Relaxed structures: P6/mmm YSi2(11-20) on I4/mmm Sr4As2O(001)

5 cells of YSi2(11-20) on 6 of Sr4As2O(001), with [1-102] along [2-10]; the film is strained by +1.9% and −1.5% in the plane and +0.1% along its normal. The learned potential PET-MAD placed the film on the substrate, for up to three pairs of terminations. DFT then relaxed up to 6 Å on each side of the interface, with the rest of the substrate held and the rest of the film rigid, and the same atoms of each slab alone.

The interface (36 As, 18 O, 60 Si, 72 Sr and 30 Y atoms), relaxed in r2SCAN+rVV10:
216
Lattice="4.8388 9.6777 0 -9.6777 9.6777 0 0 0 48" pbc="T T F"
Sr 0.001 0.007 6.636
Sr -4.838 4.846 6.636
Sr 0.001 4.846 6.636
Sr -4.838 9.684 6.636
Sr 0.001 9.684 6.636
Sr -4.838 14.523 6.636
As -2.423 7.254 7.169
As 2.416 7.254 7.169
As -7.262 12.093 7.169
As -2.423 12.093 7.169
As 2.416 12.093 7.169
As -2.423 16.931 7.169
O 0 4.838 9.24
O -4.839 9.676 9.24
O 0 9.676 9.24
O 4.839 9.676 9.24
O -4.839 14.515 9.24
O 0 14.515 9.24
Sr -0.003 2.42 9.369
Sr -2.421 4.838 9.366
Sr 2.418 4.838 9.366
Sr -4.841 7.259 9.369
Sr -0.003 7.259 9.369
Sr -7.26 9.677 9.366
Sr -2.421 9.677 9.366
Sr 2.418 9.677 9.366
Sr -4.841 12.098 9.369
Sr -0.003 12.098 9.369
Sr -2.421 14.516 9.366
Sr -4.841 16.936 9.369
As -2.419 2.419 11.625
As -7.258 7.258 11.625
As -2.419 7.258 11.625
As 2.419 7.258 11.625
As -7.258 12.097 11.625
As -2.419 12.097 11.625
Sr 0 0 12.234
Sr -4.839 4.839 12.234
Sr 0 4.839 12.234
Sr -4.839 9.678 12.234
Sr 0 9.678 12.234
Sr -4.839 14.517 12.234
Sr -2.419 2.419 14.737
Sr -7.258 7.258 14.737
Sr -2.419 7.258 14.737
Sr 2.419 7.258 14.737
Sr -7.258 12.097 14.737
Sr -2.419 12.097 14.737
As 0 0 15.346
As -4.839 4.839 15.346
As 0 4.839 15.346
As -4.839 9.678 15.346
As 0 9.678 15.346
As -4.839 14.517 15.346
O -2.419 2.419 17.561
Sr 0 2.419 17.561
Sr -2.419 4.839 17.561
Sr 2.419 4.839 17.561
O -7.258 7.258 17.561
Sr -4.839 7.258 17.561
O -2.419 7.258 17.561
Sr 0 7.258 17.561
O 2.419 7.258 17.561
Sr -7.258 9.678 17.561
Sr -2.419 9.678 17.561
Sr 2.419 9.678 17.561
O -7.258 12.097 17.561
Sr -4.839 12.097 17.561
O -2.419 12.097 17.561
Sr 0 12.097 17.561
Sr -2.419 14.517 17.561
Sr -4.839 16.936 17.561
As 0 0 19.776
As -4.839 4.839 19.776
As 0 4.839 19.776
As -4.839 9.678 19.776
As 0 9.678 19.776
As -4.839 14.517 19.776
Sr -2.419 2.419 20.386
Sr -7.258 7.258 20.386
Sr -2.419 7.258 20.386
Sr 2.419 7.258 20.386
Sr -7.258 12.097 20.386
Sr -2.419 12.097 20.386
Sr 0 0 22.888
Sr -4.839 4.839 22.888
Sr 0 4.839 22.888
Sr -4.839 9.678 22.888
Sr 0 9.678 22.888
Sr -4.839 14.517 22.888
As -2.419 2.419 23.497
As -7.258 7.258 23.497
As -2.419 7.258 23.497
As 2.419 7.258 23.497
As -7.258 12.097 23.497
As -2.419 12.097 23.497
O 0.016 4.809 25.505
O -9.661 9.69 25.489
Sr -4.809 7.249 25.602
Sr -2.42 9.675 25.554
Sr 0.005 12.088 25.604
Sr -2.432 14.494 25.564
O -0.011 14.512 25.628
Sr 0.021 2.41 25.658
Sr -2.389 4.832 25.735
Sr -7.26 9.698 25.665
O -4.836 9.679 25.68
O -0.005 9.65 25.7
Sr -4.871 12.12 25.714
Sr -4.898 16.972 25.697
Sr 0.004 7.207 25.831
Sr 2.443 9.711 25.822
O -4.839 14.55 25.779
Sr 2.402 4.872 25.914
As -2.417 12.127 27.76
As -2.554 7.248 27.857
As -7.192 7.256 27.882
As -7.228 12.035 27.97
As 2.151 12.133 28.042
As 2.516 7.486 28.122
Sr -4.597 9.574 28.327
Sr -0.236 9.746 28.32
Sr -0.07 14.456 28.286
Sr -4.436 14.566 28.52
Sr -9.301 9.505 28.818
Sr -0.148 4.067 28.998
Si -7.06 7.638 30.402
Y 2.309 8.313 31.101
Si -1.405 13.486 31.106
Si -4.546 16.814 31.116
Si -0.798 1.398 31.226
Si -2.827 9.162 31.236
Si -8.167 11.711 31.23
Y 1.397 12.315 31.194
Si -3.77 12.855 31.186
Si -1.85 5.347 31.269
Si 0.488 5.948 31.344
Si -0.468 9.688 31.321
Y -4.45 6.609 31.456
Y -5.573 10.429 31.545
Y -6.534 14.229 31.481
Si -6.205 8.118 33.181
Y -8.858 9.44 33.247
Si 2.927 10.683 33.223
Si -0.338 13.912 33.175
Y -3.03 15.241 33.191
Si -5.73 16.55 33.154
Y -0.159 3.635 33.297
Si -2.912 4.862 33.287
Si 1.653 6.251 33.329
Y -1.133 7.501 33.323
Si -3.896 8.809 33.313
Si 0.678 10.074 33.267
Y -2.09 11.375 33.292
Si -7.122 12.037 33.332
Si -4.826 12.695 33.293
Si -1.412 13.645 35.247
Si -4.644 16.865 35.233
Si -0.794 1.363 35.25
Si -1.76 5.24 35.277
Si 0.47 5.887 35.302
Y -4.505 6.542 35.295
Si -7.229 7.826 35.26
Y 2.299 8.472 35.275
Si -2.711 9.137 35.292
Si -0.468 9.758 35.277
Y -5.478 10.416 35.318
Si -8.242 11.693 35.317
Y 1.311 12.33 35.284
Si -3.66 13.027 35.276
Y -6.423 14.295 35.302
Y -0.128 3.643 37.255
Si -2.883 4.929 37.267
Si 1.656 6.225 37.263
Y -1.096 7.514 37.255
Si -6.087 8.16 37.263
Si -3.85 8.8 37.267
Y -8.838 9.449 37.255
Si 0.688 10.096 37.263
Si 2.924 10.735 37.267
Y -2.063 11.385 37.255
Si -7.054 12.031 37.263
Si -4.818 12.671 37.267
Si -0.28 13.967 37.263
Y -3.031 15.256 37.255
Si -5.786 16.542 37.267
Si -0.801 1.38 39.282
Si -1.769 5.251 39.282
Si 0.546 5.907 39.283
Y -4.482 6.544 39.308
Si -7.196 7.842 39.283
Y 2.292 8.48 39.308
Si -2.737 9.122 39.282
Si -0.421 9.778 39.283
Y -5.45 10.415 39.308
Si -8.164 11.713 39.283
Y 1.324 12.351 39.308
Si -3.705 12.993 39.282
Si -1.389 13.649 39.283
Y -6.418 14.286 39.308
Si -4.672 16.864 39.282
Y -0.129 3.643 41.093
Y -1.097 7.514 41.093
Y -8.839 9.45 41.093
Y -2.065 11.385 41.093
Y -3.033 15.256 41.093
Si -2.824 4.949 41.367
Si 1.604 6.202 41.362
Si -6.138 8.137 41.362
Si -3.792 8.82 41.367
Si 0.636 10.073 41.362
Si 2.982 10.755 41.367
Si -7.106 12.009 41.362
Si -4.76 12.691 41.367
Si -0.331 13.944 41.362
Si -5.728 16.562 41.367

The strained slab of P6/mmm YSi2(11-20) alone (60 Si and 30 Y atoms), relaxed in r2SCAN+rVV10:
90
Lattice="4.8388 9.6777 0 -9.6777 9.6777 0 0 0 24" pbc="T T F"
Si -0.835 1.384 6.934
Si -1.803 5.255 6.934
Si 0.541 5.891 6.934
Si -7.201 7.827 6.934
Si -2.77 9.126 6.934
Si -0.427 9.762 6.933
Si -8.169 11.698 6.934
Si -3.738 12.998 6.934
Si -1.395 13.633 6.933
Si -4.706 16.868 6.934
Y -4.502 6.54 7.168
Y 2.272 8.476 7.168
Y -5.47 10.412 7.168
Y 1.304 12.347 7.168
Y -6.438 14.283 7.168
Y -0.149 3.637 9.008
Si -2.876 4.931 9
Si 1.611 6.214 9.001
Y -1.116 7.508 9.008
Si -6.131 8.149 9.001
Si -3.843 8.802 9
Y -8.858 9.444 9.008
Si 0.643 10.085 9.001
Si 2.931 10.737 9
Y -2.084 11.379 9.008
Si -7.099 12.02 9.001
Si -4.811 12.673 9
Si -0.324 13.956 9.001
Y -3.052 15.25 9.008
Si -5.779 16.544 9
Si -0.789 1.38 11.014
Si -1.757 5.251 11.014
Si 0.483 5.89 11.01
Y -4.507 6.538 11.034
Si -7.259 7.826 11.01
Y 2.267 8.474 11.034
Si -2.725 9.122 11.014
Si -0.485 9.761 11.009
Y -5.475 10.409 11.034
Si -8.227 11.697 11.01
Y 1.3 12.345 11.034
Si -3.692 12.993 11.014
Si -1.453 13.632 11.01
Y -6.443 14.28 11.034
Si -4.66 16.864 11.014
Y -0.152 3.635 12.988
Si -2.907 4.922 12.999
Si 1.631 6.217 12.996
Y -1.12 7.507 12.988
Si -6.111 8.153 12.996
Si -3.875 8.793 12.999
Y -8.862 9.442 12.988
Si 0.663 10.088 12.996
Si 2.899 10.728 12.999
Y -2.088 11.378 12.988
Si -7.079 12.024 12.996
Si -4.843 12.664 12.999
Si -0.304 13.96 12.996
Y -3.056 15.249 12.988
Si -5.811 16.535 12.999
Si -0.826 1.373 15.015
Si -1.793 5.244 15.015
Si 0.522 5.899 15.016
Y -4.507 6.537 15.041
Si -7.22 7.835 15.016
Y 2.267 8.473 15.041
Si -2.761 9.115 15.015
Si -0.446 9.771 15.016
Y -5.475 10.408 15.041
Si -8.188 11.706 15.016
Y 1.3 12.344 15.041
Si -3.729 12.986 15.015
Si -1.414 13.642 15.016
Y -6.442 14.279 15.041
Si -4.697 16.857 15.015
Y -0.154 3.636 16.825
Y -1.121 7.507 16.825
Y -8.864 9.442 16.825
Y -2.089 11.378 16.825
Y -3.057 15.249 16.825
Si -2.849 4.942 17.099
Si 1.579 6.195 17.094
Si -6.163 8.13 17.094
Si -3.817 8.813 17.099
Si 0.612 10.066 17.094
Si 2.958 10.748 17.099
Si -7.13 12.001 17.094
Si -4.784 12.684 17.099
Si -0.356 13.937 17.094
Si -5.752 16.555 17.099
